Relaxed structures: Zn0.3125Cd0.6875Se/Zn0.0625Mg0.9375Se on InP(001)

Each layer is strained to the substrate's lattice, and an alloy is one quasirandom cell.

A superlattice of the two layers (Cd15Mg22Se48Zn11), relaxed in r2SCAN:
96
Lattice="8.3226 0 0 0 8.3226 0 0 0 36.1391" pbc="T T T"
Cd 4.204 4.147 0.638
Zn 4.194 0.026 0.665
Zn 8.291 0.021 0.699
Zn 8.289 4.139 0.695
Se 2.091 0.004 1.98
Se 6.233 0.095 2.113
Se 1.989 4.167 2.065
Se 6.339 4.063 2.202
Cd 2.078 2.059 3.634
Zn 6.264 2.056 3.639
Cd 2.069 6.274 3.634
Cd 6.251 6.265 3.686
Se 4.271 2.079 5.111
Se 8.226 2.065 5.133
Se 0.026 6.238 5.289
Se 4.133 6.239 5.269
Cd 0.017 0.045 6.825
Cd 4.135 0.053 6.821
Cd 0.02 4.098 6.832
Cd 4.138 4.104 6.827
Se 6.243 0.003 8.395
Se 6.24 4.157 8.417
Se 2.068 0.113 8.492
Se 2.079 4.031 8.515
Zn 2.056 2.056 10.008
Cd 6.267 2.068 10.018
Cd 2.056 6.244 9.999
Cd 6.271 6.254 10.005
Se 4.053 1.982 11.453
Se 0.107 2.086 11.543
Se 4.172 6.337 11.586
Se 8.315 6.23 11.675
Zn 0.008 0.035 12.955
Zn 4.165 0.041 12.959
Zn 0.012 4.119 12.986
Cd 4.174 4.115 13.012
Se 2.083 0.013 14.296
Se 6.251 0.134 14.337
Se 1.966 4.159 14.444
Se 6.376 4.039 14.482
Zn 6.285 2.041 15.932
Cd 6.285 6.297 15.884
Cd 2.047 2.033 15.99
Cd 2.039 6.302 15.967
Se 4.291 2.075 17.397
Se 8.201 1.999 17.507
Se 4.184 6.247 17.493
Se 8.298 6.323 17.606
Mg 4.189 0.023 18.935
Mg 4.19 4.139 18.929
Zn 8.291 0.026 19.007
Mg 8.294 4.139 18.957
Se 2.038 0.027 20.378
Se 6.278 0.009 20.443
Se 2.088 4.145 20.407
Se 6.234 4.158 20.47
Mg 2.07 2.081 21.927
Mg 6.249 6.248 21.944
Mg 2.069 6.251 21.887
Mg 6.25 2.08 21.958
Se 4.151 2.08 23.436
Se 0.013 6.243 23.431
Se 4.144 6.247 23.417
Se 0.007 2.085 23.451
Mg 0.003 4.168 24.945
Mg 4.155 4.168 24.94
Mg 0.003 8.32 24.939
Mg 4.156 8.32 24.933
Se 2.081 0 26.44
Se 6.239 0 26.434
Se 6.244 4.163 26.449
Se 2.076 4.163 26.456
Mg 2.076 6.252 27.949
Mg 6.246 6.253 27.949
Mg 2.075 2.071 27.951
Mg 6.247 2.071 27.951
Se 4.159 2.089 29.442
Se 4.16 6.235 29.437
Se 0.003 2.035 29.473
Se 0.002 6.282 29.466
Mg 0.006 4.163 30.938
Mg 4.153 4.165 30.949
Zn 0.011 8.314 30.884
Mg 4.155 8.32 30.922
Se 6.322 8.318 32.324
Se 6.247 4.168 32.43
Se 2.003 8.31 32.354
Se 2.073 4.174 32.458
Mg 2.033 2.049 33.89
Mg 6.287 2.047 33.863
Mg 2.03 6.276 33.938
Mg 6.285 6.278 33.882
Se 4.172 1.96 35.291
Se 4.184 6.37 35.335
Se 8.308 2.078 35.442
Se 8.288 6.244 35.487
